Relaxed surfaces of MgCO3 (R32)

Miller indices refer to the conventional cell with roughly a = 9.3 Å, c = 7.6 Å. A slab's termination, or an adsorbate's site, needn't be the most stable one. Unless it was free, the lattice is the bulk crystal's, which may come from another functional.

A (10-11) slab (8 C, 8 Mg and 24 O atoms), relaxed in r2SCAN+rVV10 with the first 19 atoms held:
40
Lattice="5.9672 0 0 -1.3823 5.8049 0 0 0 24.3769" pbc="T T F"
O 5.046 0.405 10.195
O 2.604 2.266 10.172
Mg 4.585 2.319 10.713
C 1.601 2.027 10.927
O 0.598 2.82 10.927
O 4.612 4.362 10.927
C 3.614 5.151 10.927
Mg 0.626 4.862 11.141
O 1.601 0.996 11.682
O 2.595 4.858 11.659
O 4.124 2.236 12.695
O 0.219 4.793 13.153
O 5.192 0.432 13.542
C 4.174 1.219 13.483
Mg 1.194 0.928 13.694
Mg 3.203 4.055 13.694
O 1.22 2.959 13.846
C 0.219 3.767 13.905
O 3.175 0.981 14.235
O -0.419 4.038 7.243
O 3.033 0.801 7.557
O 0.526 2.07 7.859
C -0.439 2.962 7.902
Mg 2.515 2.648 8.202
O 2.614 4.707 8.185
C 1.649 5.584 8.283
Mg -1.267 5.663 8.335
O 4.534 2.714 8.687
O 0.692 5.397 9.16
O -0.795 3.561 14.666
O 2.488 4.442 15.667
O 1.25 0.475 15.832
Mg 3.265 0.541 16.17
C 2.265 3.418 16.459
C 0.235 0.188 16.598
O 5.208 1.033 16.622
O 3.226 2.564 16.616
Mg 5.218 3.1 16.622
O 1.17 3.28 17.045
O 4.776 4.944 17.281

A (01-12) slab (12 C, 12 Mg and 36 O atoms), relaxed in r2SCAN+rVV10 with the first 28 atoms held:
60
Lattice="5.9672 0 0 0 9.3655 0 0 0 25.7077" pbc="T T F"
O 1.41 1.884 10.803
Mg 3.959 6.843 11.006
C 0.971 7.203 11.008
O 0.922 8.489 10.973
Mg 3.391 2.16 11.271
C 0.411 2.52 11.269
O 0.461 3.806 11.304
O 5.94 6.566 11.474
O 5.36 1.85 11.687
O 3.985 8.391 12.329
O 3.987 5.322 12.386
Mg 0 0 12.854
O 2.984 0.916 12.854
O 2.984 3.405 12.854
C 2.984 4.683 12.854
Mg 0 5.045 12.854
C 2.984 9.008 12.854
O 1.981 5.322 13.322
O 1.983 8.391 13.379
O 0.607 1.85 14.021
O 0.027 6.566 14.234
Mg 2.576 2.16 14.437
C 5.556 2.52 14.438
O 5.507 3.806 14.404
Mg 2.008 6.843 14.702
C 4.996 7.203 14.7
O 5.046 8.489 14.735
O 4.558 1.884 14.905
O 3.477 2.258 7.196
C 2.328 2.655 7.564
O 1.371 1.749 7.762
Mg 5.325 2.211 7.83
O 2.031 3.876 7.757
O 5.418 0.588 8.926
O 5.433 3.757 8.977
Mg 1.398 0.445 9.424
C 4.377 9.34 9.42
C 4.405 4.383 9.483
O 4.386 5.622 9.466
O 4.374 8.112 9.532
Mg 1.491 4.536 9.579
O 3.363 0.709 9.769
O 3.419 3.708 10.012
O 1.943 6.529 10.483
O 4.024 6.529 15.225
O 2.548 3.708 15.696
O 2.604 0.709 15.939
Mg 4.476 4.536 16.128
C 1.562 4.383 16.225
O 1.581 5.622 16.242
O 1.594 8.112 16.175
Mg 4.57 0.445 16.284
C 1.59 9.34 16.288
O 0.534 3.757 16.731
O 0.549 0.588 16.782
O 4.596 1.749 17.946
Mg 0.642 2.211 17.878
O 3.937 3.876 17.95
C 3.639 2.655 18.144
O 2.49 2.258 18.512

A (11-23) slab (20 C, 20 Mg and 60 O atoms), relaxed in r2SCAN+rVV10 with the first 46 atoms held:
100
Lattice="5.9672 0 0 1.3823 14.461 0 0 0 27.8875" pbc="T T F"
C 6.378 11.922 11.404
O 3.985 8.276 11.604
O 5.36 11.173 11.65
O 0.607 1.521 11.696
O 6.428 13.164 11.742
O 1.981 5.059 11.84
Mg 2.576 1.723 12.173
C 5.556 2.072 12.26
C 2.984 8.751 12.26
Mg 5.967 9.098 12.345
O 5.507 3.33 12.532
O 4.558 1.343 12.562
O 1.983 8.027 12.624
O 2.984 9.988 12.562
O 5.995 6.052 13.021
O 2.984 12.406 13.153
O 3.987 14.379 13.153
Mg 2.008 6.209 13.542
C 2.984 13.647 13.456
Mg 5.967 13.999 13.542
C 4.996 6.559 13.625
O 2.602 2.914 13.825
O 3.978 5.81 13.872
O 6.574 10.619 13.918
O 5.046 7.801 13.964
O 1.981 14.157 14.062
Mg 2.576 10.821 14.395
C 1.601 3.388 14.482
C 5.556 11.17 14.482
Mg 4.585 3.735 14.567
O 0.6 2.664 14.846
O 1.601 4.625 14.784
O 4.558 10.441 14.784
O 5.507 12.428 14.753
O 4.612 0.689 15.243
O 1.601 7.043 15.374
O 2.604 9.016 15.374
C 1.601 8.284 15.678
Mg 0.626 0.847 15.763
C 3.614 1.196 15.847
Mg 4.585 8.636 15.763
O 2.602 12.012 16.047
O 2.595 0.447 16.093
O 5.192 5.256 16.14
O 3.663 2.438 16.186
O 6.566 8.794 16.284
O 5.527 4.842 7.559
C 4.385 5.271 7.914
O 4.132 6.504 8.07
O 3.381 4.407 8.16
Mg 1.369 5.203 8.449
O 1.556 2.254 8.498
C 0.55 2.639 9.144
Mg 3.482 2.562 9.142
O 5.452 1.887 9.257
O 5.39 13.627 9.427
O 1.959 6.982 9.451
O 0.562 3.808 9.718
Mg 3.922 7.043 9.977
C 0.885 7.425 10.042
C 4.368 14.134 9.959
O 5.908 6.538 10.138
O 3.271 13.448 10.209
O 2.994 0.917 10.312
Mg 7.197 14.438 10.275
O 6.702 8.59 10.458
O 1.426 11.416 10.842
O 3.047 3.307 10.988
O 3.992 5.289 10.967
C 3.002 4.547 11.274
Mg 5.962 4.866 11.343
Mg 3.355 11.675 11.34
Mg 1.195 5.396 16.554
C 4.187 5.859 16.713
C 1.624 12.518 16.692
Mg 4.6 12.859 16.779
O 4.19 7.088 16.901
O 6.55 11.855 17.038
O 1.688 13.752 17.03
O 3.165 5.142 17.072
O 4.602 9.768 17.524
O 0.183 1.748 17.72
O 1.212 3.726 17.727
Mg 3.219 3.303 17.932
C 6.119 3.017 18.004
Mg 6.555 10.083 17.964
C 3.605 10.382 18.043
O 2.516 9.816 18.288
O 3.778 11.661 18.303
O 5.128 14.235 18.416
O 5.114 3.569 18.509
Mg 5.736 0.046 18.798
C 2.82 0.522 18.961
O 2.965 1.753 19.101
O 3.125 14.392 19.383
O 6.184 10.818 19.783
Mg 3.24 12.515 19.976
O 7.178 12.808 20.045
C 6.11 12.009 20.189
O 5.064 12.497 20.731

A (31-42) slab (24 C, 24 Mg and 72 O atoms), relaxed in r2SCAN+rVV10 with the first 60 atoms held:
120
Lattice="5.9672 0 0 0.4381 16.6137 0 0 0 28.3609" pbc="T T F"
O 5.507 3.426 11.447
O 3.175 8.229 11.384
O 5.36 0.079 11.532
Mg 1.82 13.984 11.485
O 3.801 14.527 11.52
O 2.281 12.006 11.634
Mg 4.585 5.473 11.784
C 4.804 13.78 11.784
C 1.601 5.272 12.079
O 2.602 4.49 12.292
C 5.556 2.729 12.53
C 2.231 11.252 12.677
O 0.607 2.007 12.848
Mg 2.576 2.525 12.826
O 4.804 13.06 12.84
O 0.6 5.358 12.885
O 1.222 8.28 12.926
O 3.23 10.508 12.94
O 2.984 0.516 12.962
Mg 5.211 11.051 12.975
O 4.558 2.756 13.318
Mg 3.203 8.511 13.419
O 1.36 14.566 13.381
O 5.183 9.054 13.454
O 1.213 11.219 13.465
O 3.663 6.533 13.568
Mg 0 0 13.718
C 0.219 8.307 13.718
C 3.422 16.412 14.013
O 4.423 15.631 14.226
C 1.409 13.87 14.464
C 3.614 5.779 14.611
O 0.219 7.586 14.774
O 2.428 13.148 14.781
Mg 4.397 13.666 14.76
O 2.421 16.498 14.819
O 2.604 2.807 14.86
O 4.612 5.035 14.874
Mg 0.626 5.578 14.909
O 4.804 11.656 14.896
O 2.742 9.093 15.315
O 0.411 13.896 15.252
Mg 4.585 3.038 15.353
O 0.598 3.58 15.388
O 2.595 5.746 15.399
O 5.046 1.06 15.502
C 1.601 2.834 15.652
Mg 1.82 11.14 15.652
C 4.804 10.939 15.947
O 5.805 10.157 16.16
C 2.792 8.396 16.397
C 4.996 0.306 16.545
O 1.601 2.113 16.707
O 3.81 7.674 16.715
Mg 5.779 8.192 16.693
Mg 2.008 0.104 16.843
O 0.219 6.183 16.829
O 3.803 11.025 16.752
O 4.425 13.947 16.794
O 0.465 16.176 16.808
O 4.567 0.276 7.239
O 2.885 13.963 7.533
C 4.866 16.079 8.126
O 5.794 15.131 8.374
Mg 1.858 15.601 8.518
C 2.811 13.337 8.609
O 3.689 12.451 9.001
O 3.82 16.077 8.969
O 0.375 11.427 9.059
Mg 5.643 13.279 9.052
O 3.993 3.119 9.192
O 1.777 3.187 9.322
O 1.841 13.665 9.433
O 4.171 8.909 9.538
O 0.299 0.77 9.604
Mg 5.869 2.714 9.588
C 2.899 2.768 9.743
C 0.307 10.699 10.076
Mg 3.291 10.735 10.126
O 1.254 9.825 10.293
C 4.14 8.141 10.528
C 0.335 0.081 10.673
O 2.937 1.962 10.798
O 5.08 7.244 10.767
O 1.803 15.934 10.842
O 5.296 10.819 10.936
Mg 3.809 16.59 10.947
O 1.626 5.997 11.033
Mg 1.131 7.92 10.966
O 5.81 13.745 10.998
O 3.948 0.256 17.25
O 1.794 8.438 17.184
Mg 0.486 14.131 17.192
O 4.005 3.695 17.316
O 1.111 12.184 17.381
O 2.435 14.757 17.434
Mg 3.3 5.699 17.633
C 3.449 13.968 17.663
C 0.287 5.546 17.922
O 1.343 4.844 18.153
C 4.143 2.953 18.409
Mg 1.24 2.941 18.498
C 0.905 11.501 18.484
O 5.273 5.619 18.742
Mg 3.861 11.3 18.728
O 3.464 13.251 18.69
O 5.311 2.585 18.766
O 5.882 8.569 18.803
O 1.875 10.763 18.918
O 3.103 2.647 19.078
Mg 1.959 8.707 19.147
O 5.784 11.575 19.094
O 2.609 6.8 19.413
O 3.889 9.376 19.403
C 4.934 8.661 19.686
C 2.462 6.064 20.518
Mg 5.349 6.131 20.668
O 5.027 8.06 20.787
O 3.495 5.547 21.039
O 1.296 5.9 20.998

A (10-11) slab (12 C, 12 Mg and 36 O atoms), relaxed in r2SCAN+rVV10 with the first 24 atoms held:
60
Lattice="5.9672 0 0 -1.3823 5.8049 0 0 0 29.9117" pbc="T T F"
O 1.601 0.996 11.682
O 2.595 4.858 11.659
O 4.124 2.236 12.695
O 0.219 4.793 13.153
O 5.192 0.432 13.542
C 4.174 1.219 13.483
Mg 1.194 0.928 13.694
Mg 3.203 4.055 13.694
O 1.22 2.959 13.846
C 0.219 3.767 13.905
O 3.175 0.981 14.235
O -0.782 3.579 14.694
O 1.222 0.516 15.706
O 2.281 4.459 15.729
Mg 3.203 0.569 16.248
C 0.219 0.277 16.462
O 5.183 1.069 16.462
O 3.23 2.612 16.462
C 2.231 3.401 16.462
Mg 5.211 3.112 16.676
O 1.213 3.108 17.194
O -1.163 5.051 17.217
O 2.742 0.486 18.23
O 4.804 3.043 18.688
O -0.427 4.039 7.247
O 3.018 0.807 7.538
O 0.51 2.067 7.859
C -0.456 2.958 7.895
Mg 2.491 2.649 8.203
O 2.603 4.713 8.167
C 1.641 5.591 8.265
Mg -1.282 5.658 8.341
O 4.508 2.703 8.667
O 0.689 5.409 9.15
O 5.024 0.404 10.187
O 2.579 2.302 10.19
Mg 4.562 2.323 10.679
C 1.581 2.033 10.939
O 0.568 2.812 10.931
O 4.608 4.371 10.884
C 3.601 5.153 10.919
Mg 0.639 4.871 11.114
C 1.405 5.287 19.021
O 2.417 4.499 19.105
Mg 1.83 2.305 19.229
Mg 4.384 4.964 19.286
O -0.18 1.195 19.378
C 4.793 2.003 19.426
O 0.397 5.069 19.775
O 3.775 1.808 20.191
O 1.104 2.694 21.192
O 4.452 4.525 21.388
Mg 0.504 4.6 21.703
C 0.88 1.673 21.988
C 3.432 4.241 22.149
O 1.839 0.82 22.154
Mg 3.83 1.355 22.152
O 2.442 5.091 22.169
O -0.218 1.539 22.571
O 3.38 3.191 22.828
